Relaxed structures from a DFT study of interstitial H in amorphous In-Ga oxide (In:Ga = 2:1)

They can include metastable forms and reference structures, such as a clean host or a free molecule. Learned potentials proposed many of the starting structures, and made any amorphous part.

A periodic cell (Ga24HIn48O108, charge -1), relaxed in r2SCAN:
181
Lattice="13.2815 0 0 0 13.2815 0 0 0 13.2815" pbc="T T T"
O 5.581 3.819 0.148
Ga 1.821 1.885 0.238
O 8.356 4.858 0.207
O 10.021 8.328 0.162
Ga 7.041 12.073 0.177
In 8.638 1.541 0.303
In 9.989 6.197 0.292
In 13.268 11.304 0.334
O 8.8 12.74 0.339
In 2.992 5.178 0.534
In 3.538 11.966 0.466
O 3.11 0.628 0.556
In 12.082 0.779 0.641
In 4.892 1.859 0.555
Ga 12.625 4.154 0.617
O 7.027 7.626 0.577
O 4.433 6.686 0.748
O 0.142 2.404 0.776
In 3.238 8.67 0.82
O 2.178 10.569 1.026
O 2.94 3.121 1.15
O 10.509 1.993 1.228
O 12.204 6.787 1.244
O 5.448 12.075 1.172
Ga 7.006 4.268 1.286
In 8.48 8.762 1.57
O 7.671 10.747 1.675
O 7.649 2.589 1.804
In 11.765 8.742 1.846
O 4.88 9.188 1.901
In 9.579 11.787 2.129
O 11.543 12.679 2.064
O 12.016 4.271 2.336
O 9.691 6.825 2.311
In 5.67 7.282 2.393
O 13.013 10.428 2.42
O 2.571 5.295 2.543
O 5.084 1.488 2.608
O 2.097 8.262 2.577
O 6.691 5.418 2.677
O 10.073 9.72 2.668
In 5.771 10.796 2.813
In 10.724 2.796 3.114
Ga 2.821 3.459 3.123
In 1.766 10.332 3.129
O 8.831 0.152 3.233
In 7.038 1.155 3.225
O 2.354 1.502 3.413
In 11.479 5.977 3.358
O 7.303 8.195 3.405
Ga 12.317 11.837 3.529
Ga 2.664 6.828 3.55
O 3.593 11.45 3.579
In 3.937 0.193 3.778
In 8.334 6.262 3.776
O 9.701 4.596 3.937
O 11.97 7.935 3.927
O 6.177 12.616 4.016
O 12.344 1.738 4.092
O 4.436 6.959 4.093
O 1.307 3.611 4.258
O 4.266 3.811 4.292
O 10.665 11.611 4.333
O 0.625 12.293 4.288
Ga 0.878 1.773 4.441
O 5.773 10.07 4.808
O 6.992 2.428 4.871
O 1.493 6.586 4.944
In 10.574 9.45 4.865
O 10.001 2.138 5.042
In 9.663 0.002 5.123
Ga 7.318 8.889 5.18
O 1.891 9.771 5.156
Ga 5.213 2.584 5.299
O 12.329 5.263 5.291
O 9.075 7.789 5.297
Ga 0.868 4.909 5.434
In 5.142 5.497 5.389
In 8.578 3.648 5.518
O 7.279 5.442 5.517
In 0.277 8.205 5.537
O 12.626 10.051 5.465
O 8.168 10.552 5.526
O 4.488 0.966 5.65
Ga 6.697 11.769 5.566
In 3.813 10.616 5.702
Ga 11.853 1.85 5.933
Ga 0.747 11.265 5.882
O 0.508 1.566 6.256
O 2.442 12.07 6.526
O 8.122 12.851 6.547
O 11.151 0.278 6.562
O 5.18 3.668 6.812
O 6.766 8.099 6.777
Ga 11.486 5.698 6.87
O 11.907 7.55 6.889
O 10.32 10.025 6.929
O 5.384 11.705 6.893
O 9.765 5.034 6.961
O 3.844 5.975 6.958
O 1.337 4.394 7.132
In 8.304 6.664 7.092
O 4.102 9.098 7.058
O 11.679 3.21 7.235
Ga 8.866 11.079 7.285
O 8.397 2.796 7.534
Ga 3.169 7.605 7.489
O 1.373 7.957 7.456
In 1.458 0.298 7.65
O 0.026 11.894 7.573
In 4.768 0.274 7.673
In 3.293 4.046 7.888
Ga 10.937 8.737 8.003
O 3.128 1.598 8.057
In 5.85 9.49 8.15
Ga 10.047 3.377 8.171
In 8.411 0.723 8.416
O 6.327 1.406 8.537
In 0.08 3.351 8.521
In 6.542 3.546 8.484
O 9.64 7.545 8.541
O 7.616 10.514 8.507
In 11.556 13.071 8.532
O 12.259 5.536 8.591
O 7.249 5.57 8.6
O 9.67 12.144 8.673
In 0.064 7.307 8.906
O 13.252 1.219 9.06
O 10.322 1.581 9.064
O 3.819 7.439 9.248
O 12.325 9.155 9.181
In 0.403 10.781 9.316
O 4.724 4.392 9.439
O 2.008 3.406 9.535
In 5.561 6.392 9.49
O 4.812 10.444 9.675
O 1.861 12.708 9.799
O 4.458 13.193 9.847
O 9.917 4.116 9.861
O 6.556 8.261 9.93
In 2.978 1.509 10.205
O 2.086 10 10.159
Ga 3.367 11.573 10.18
O 7.872 0.013 10.335
In 8.524 7.849 10.26
In 8.364 11.317 10.308
O 12.449 12.131 10.279
O 1.265 6.611 10.421
O 12.681 3.787 10.547
In 11.282 5.517 10.614
O 9.53 9.634 10.636
O 6.729 3.244 10.653
Ga 0.181 0.379 10.804
In 6.157 1.05 10.808
In 2.766 8.132 10.849
In 10.92 2.451 10.958
In 1.401 4.611 11.088
O 12.001 7.356 11.253
In 8.256 4.402 11.444
O 9.302 6.283 11.361
Ga 5.402 10.106 11.385
Ga 5.05 4.038 11.451
O 6.062 5.795 11.49
O 4.447 2.185 11.559
O 1.484 1.474 11.696
O 3.353 4.818 11.836
O 11.976 0.948 11.85
O 9.108 2.501 11.88
In 11.102 9.267 11.904
O 6.956 10.922 11.94
O 3.964 11.245 11.919
O 4.644 8.545 12.06
O 11.284 4.713 12.714
Ga 5.72 7.122 12.713
H 10.434 11.819 12.722
In 0.111 7.163 12.836
O 2.107 7.641 12.761
O 6.523 0.714 12.915
O 10.971 11.082 13.046
O 0.821 5.063 13.112
O 12.828 9.244 13.166

A periodic cell (Ga24HIn48O108, charge -1), relaxed in HSE06:
181
Lattice="13.2815 0 0 0 13.2815 0 0 0 13.2815" pbc="T T T"
Ga 1.823 1.882 0.231
O 5.561 3.81 0.154
O 8.348 4.847 0.187
O 9.958 8.297 0.167
Ga 7.033 12.078 0.176
In 8.662 1.54 0.317
In 9.968 6.189 0.298
In 13.233 11.314 0.35
In 3.522 11.977 0.447
O 8.784 12.749 0.369
O 3.122 0.634 0.541
In 4.907 1.843 0.549
In 3.019 5.134 0.547
In 12.078 0.793 0.642
Ga 12.65 4.186 0.622
O 6.996 7.633 0.587
O 4.395 6.701 0.739
O 0.141 2.417 0.752
In 3.22 8.675 0.83
O 2.192 10.586 1.051
O 5.431 12.037 1.147
O 2.934 3.103 1.167
O 10.511 1.98 1.277
Ga 7.001 4.26 1.272
O 12.229 6.823 1.272
In 8.457 8.765 1.579
O 7.665 10.745 1.685
O 7.62 2.568 1.775
In 11.769 8.752 1.878
O 4.865 9.178 1.909
In 9.566 11.787 2.15
O 11.534 12.671 2.053
O 12.034 4.292 2.339
O 9.7 6.795 2.316
In 5.661 7.279 2.385
O 13.022 10.426 2.438
O 2.578 5.28 2.542
O 5.097 1.454 2.59
O 6.704 5.426 2.647
O 2.102 8.265 2.583
O 10.068 9.716 2.665
In 5.749 10.794 2.808
In 10.765 2.818 3.136
Ga 2.834 3.453 3.139
In 1.777 10.339 3.136
In 7.042 1.154 3.23
O 8.815 0.13 3.261
O 2.37 1.504 3.445
In 11.482 5.988 3.36
O 7.298 8.18 3.401
Ga 2.661 6.819 3.539
Ga 12.314 11.841 3.518
O 3.59 11.465 3.606
In 3.953 0.197 3.789
In 8.332 6.254 3.769
O 9.702 4.591 3.944
O 11.959 7.939 3.943
O 6.178 12.613 4.006
O 12.368 1.771 4.115
O 4.435 6.927 4.076
O 1.341 3.614 4.294
O 4.297 3.806 4.284
O 10.671 11.607 4.336
O 0.606 12.286 4.298
Ga 0.898 1.786 4.47
O 5.768 10.075 4.798
O 7.001 2.433 4.862
O 1.477 6.586 4.923
In 10.582 9.447 4.867
O 10.014 2.136 5.04
In 9.676 0.003 5.128
Ga 7.315 8.891 5.172
O 1.894 9.779 5.152
Ga 5.228 2.589 5.307
O 12.33 5.255 5.296
O 9.067 7.784 5.284
Ga 0.868 4.916 5.448
In 5.143 5.492 5.387
In 8.588 3.64 5.515
O 7.277 5.432 5.5
In 0.289 8.207 5.537
O 12.631 10.033 5.499
O 8.152 10.553 5.531
O 4.503 0.976 5.65
Ga 6.689 11.766 5.556
In 3.81 10.625 5.719
Ga 11.866 1.85 5.949
Ga 0.739 11.265 5.884
O 0.516 1.554 6.272
O 2.425 12.059 6.54
O 8.138 12.849 6.544
O 11.154 0.284 6.565
O 5.172 3.664 6.819
O 6.772 8.1 6.766
Ga 11.487 5.687 6.876
O 3.846 5.97 6.946
O 11.924 7.53 6.881
O 10.303 10.003 6.918
O 5.372 11.738 6.871
O 9.766 5.03 6.963
O 1.339 4.394 7.145
In 8.295 6.66 7.075
O 4.121 9.103 7.063
O 11.688 3.208 7.254
Ga 8.862 11.073 7.278
O 1.396 7.929 7.434
O 8.403 2.795 7.533
Ga 3.194 7.604 7.488
O 0.021 11.896 7.581
In 1.458 0.289 7.663
In 4.774 0.293 7.671
In 3.294 4.055 7.897
Ga 10.95 8.719 7.976
O 3.123 1.593 8.065
Ga 10.048 3.378 8.171
In 5.862 9.463 8.167
In 8.412 0.714 8.405
O 6.335 1.414 8.534
In 0.089 3.353 8.538
In 6.542 3.545 8.482
O 9.631 7.553 8.511
O 7.604 10.525 8.497
In 11.554 13.066 8.528
O 12.253 5.548 8.604
O 7.228 5.558 8.563
O 9.674 12.132 8.667
In 0.085 7.294 8.87
O 13.246 1.228 9.064
O 10.314 1.568 9.056
O 12.347 9.129 9.142
O 3.832 7.431 9.249
In 0.382 10.774 9.307
O 4.729 4.388 9.439
O 2.011 3.421 9.545
In 5.569 6.378 9.499
O 4.823 10.442 9.678
O 1.867 12.728 9.788
O 4.462 13.197 9.83
O 9.953 4.098 9.871
O 6.587 8.221 9.884
O 2.091 10.017 10.095
Ga 3.366 11.582 10.149
In 2.985 1.515 10.202
In 8.543 7.832 10.238
In 8.354 11.306 10.29
O 12.461 12.14 10.264
O 7.86 13.28 10.306
O 1.274 6.633 10.398
O 12.693 3.802 10.559
In 11.301 5.518 10.639
O 6.749 3.257 10.652
O 9.506 9.623 10.656
Ga 0.192 0.381 10.796
In 6.163 1.044 10.796
In 2.768 8.17 10.819
In 10.936 2.423 10.928
In 1.409 4.652 11.082
O 9.299 6.261 11.336
O 11.985 7.363 11.296
Ga 5.054 4.038 11.45
In 8.296 4.369 11.439
Ga 5.379 10.145 11.402
O 4.468 2.182 11.533
O 6.019 5.806 11.498
O 1.502 1.454 11.693
O 11.994 0.958 11.853
O 9.157 2.49 11.903
O 3.343 4.786 11.853
O 6.948 10.941 11.932
O 3.93 11.263 11.901
O 4.649 8.564 12.043
In 11.047 9.254 11.955
O 11.297 4.753 12.742
Ga 5.695 7.139 12.713
O 2.066 7.769 12.715
H 10.339 11.798 12.777
O 6.515 0.702 12.898
In 0.106 7.201 12.858
O 10.927 11.082 13.043
O 0.836 5.103 13.11
O 12.773 9.267 13.196

A periodic cell (Ga24In48O108), relaxed in r2SCAN:
180
Lattice="13.2815 0 0 0 13.2815 0 0 0 13.2815" pbc="T T T"
Ga 7.026 12.009 0.143
O 5.496 3.827 0.196
O 8.325 4.945 0.214
In 8.549 1.483 0.28
In 10.022 6.272 0.292
O 10.043 8.657 0.268
In 3.652 11.891 0.319
O 8.751 12.684 0.3
Ga 1.674 1.648 0.383
O 11.336 11.7 0.421
In 11.895 0.678 0.533
In 4.808 1.828 0.527
Ga 12.676 4.159 0.522
O 3.097 0.493 0.617
O 13.272 2.38 0.607
In 3.1 4.973 0.553
O 6.99 7.682 0.641
In 3.299 8.56 0.607
In 0.2 11.12 0.559
O 4.423 6.631 0.727
O 2.203 10.539 0.912
O 2.836 2.955 1.156
O 12.111 6.901 1.173
O 5.479 12.041 1.168
Ga 6.985 4.261 1.279
O 10.366 1.595 1.484
O 0.205 13 1.532
In 8.473 8.753 1.697
O 7.674 10.7 1.68
O 7.651 2.593 1.798
In 11.712 8.812 1.942
O 4.719 9.194 1.95
In 9.572 11.798 2.066
O 11.978 4.293 2.229
O 9.665 6.884 2.298
In 5.613 7.29 2.404
O 2.086 8.074 2.362
O 2.573 5.147 2.526
O 5.048 1.489 2.569
O 13.173 10.433 2.553
O 6.661 5.416 2.668
In 5.774 10.771 2.809
O 10.082 9.785 2.913
In 1.99 10.059 3.037
In 10.799 2.803 3.119
In 6.975 1.175 3.226
Ga 2.796 3.347 3.179
Ga 12.793 12.234 3.211
O 8.574 13.2 3.295
O 2.347 1.442 3.44
In 11.477 5.934 3.367
O 7.258 8.165 3.438
Ga 2.629 6.707 3.476
O 11.031 12.382 3.496
O 3.576 11.401 3.555
In 3.938 0.162 3.746
In 8.297 6.227 3.768
O 9.709 4.611 3.913
O 12.034 7.874 3.879
O 6.042 12.624 4.022
O 12.377 1.768 4.133
O 4.377 6.905 4.068
O 1.326 3.502 4.35
O 4.265 3.75 4.313
O 0.676 12.621 4.523
Ga 0.906 1.611 4.554
O 5.8 10.074 4.8
O 6.944 2.408 4.901
O 1.448 6.533 4.869
In 9.733 0.004 4.976
O 9.974 2.136 4.994
In 10.644 9.205 4.957
O 1.852 9.757 5.074
Ga 7.328 8.896 5.189
O 12.329 5.181 5.262
O 9.052 7.729 5.298
Ga 5.165 2.539 5.38
In 5.112 5.446 5.374
O 12.596 10.046 5.447
In 8.549 3.635 5.498
Ga 0.878 4.851 5.453
O 7.258 5.429 5.53
O 8.203 10.563 5.473
Ga 6.719 11.801 5.526
In 0.324 8.2 5.554
O 4.416 0.921 5.676
In 3.784 10.658 5.652
Ga 0.674 11.276 5.851
Ga 11.839 1.828 5.951
O 0.48 1.578 6.386
O 11.127 0.213 6.492
O 8.156 12.851 6.481
O 2.381 11.939 6.598
O 11.763 7.567 6.671
Ga 11.492 5.695 6.82
O 6.799 8.114 6.805
O 5.13 3.65 6.869
O 9.762 5.036 6.949
O 3.795 5.952 6.917
O 4.098 9.076 6.874
O 10.333 10.024 6.904
O 5.404 11.686 6.882
In 8.331 6.671 7.133
O 11.656 3.179 7.246
O 1.332 4.378 7.178
Ga 8.871 11.077 7.242
Ga 3.207 7.603 7.437
O 1.391 7.917 7.421
O 8.373 2.819 7.524
O 13.231 11.867 7.597
In 1.449 0.214 7.685
In 4.745 0.24 7.703
In 3.269 4.134 7.995
Ga 10.998 8.717 7.966
In 5.795 9.553 8.004
O 3.092 1.491 8.125
Ga 10.025 3.409 8.159
In 8.395 0.742 8.338
O 6.301 1.402 8.519
In 0.1 3.249 8.495
In 6.528 3.556 8.498
O 12.247 5.56 8.517
O 7.641 10.456 8.473
In 11.538 13.005 8.494
O 7.311 5.568 8.633
O 9.633 7.645 8.6
O 9.649 12.148 8.64
O 10.305 1.571 9.013
In 0.174 7.217 8.981
O 12.431 9.075 9.037
O 13.192 1.096 9.097
O 4.181 7.691 9.086
In 0.446 10.7 9.287
O 4.766 4.485 9.471
O 2.003 3.298 9.61
In 5.73 6.471 9.57
O 4.932 10.446 9.617
O 1.872 12.57 9.761
O 9.877 4.123 9.871
O 1.824 6.377 9.905
O 4.465 13.136 9.913
O 2.184 9.903 9.988
In 8.281 11.39 10.242
Ga 3.424 11.461 10.155
O 7.9 0.098 10.305
In 2.925 1.396 10.271
O 6.721 8.359 10.295
In 8.743 8.046 10.425
O 12.471 11.925 10.422
O 12.677 3.716 10.498
In 11.327 5.462 10.588
O 6.758 3.222 10.673
In 2.887 8.055 10.671
Ga 0.131 0.251 10.795
In 6.139 1.044 10.787
O 9.654 9.902 10.771
In 10.913 2.401 10.89
O 12.552 7.038 10.98
In 1.435 4.679 11.059
Ga 5.578 9.849 11.241
Ga 5.06 4.021 11.423
O 9.45 6.38 11.435
In 8.29 4.433 11.465
O 6.176 5.728 11.521
O 4.423 2.173 11.553
O 11.901 0.846 11.773
O 1.468 1.095 11.809
O 3.394 4.825 11.835
O 6.964 10.906 11.897
O 4.006 10.976 11.868
O 9.215 2.572 12.006
O 4.666 8.393 12.023
In 10.898 10.17 12.327
O 1.995 7.824 12.52
O 11.299 4.766 12.707
Ga 5.794 7.038 12.737
O 6.489 0.703 12.899
In 0.076 7.244 12.853
O 0.869 5.12 13.087
O 12.709 9.367 13.074
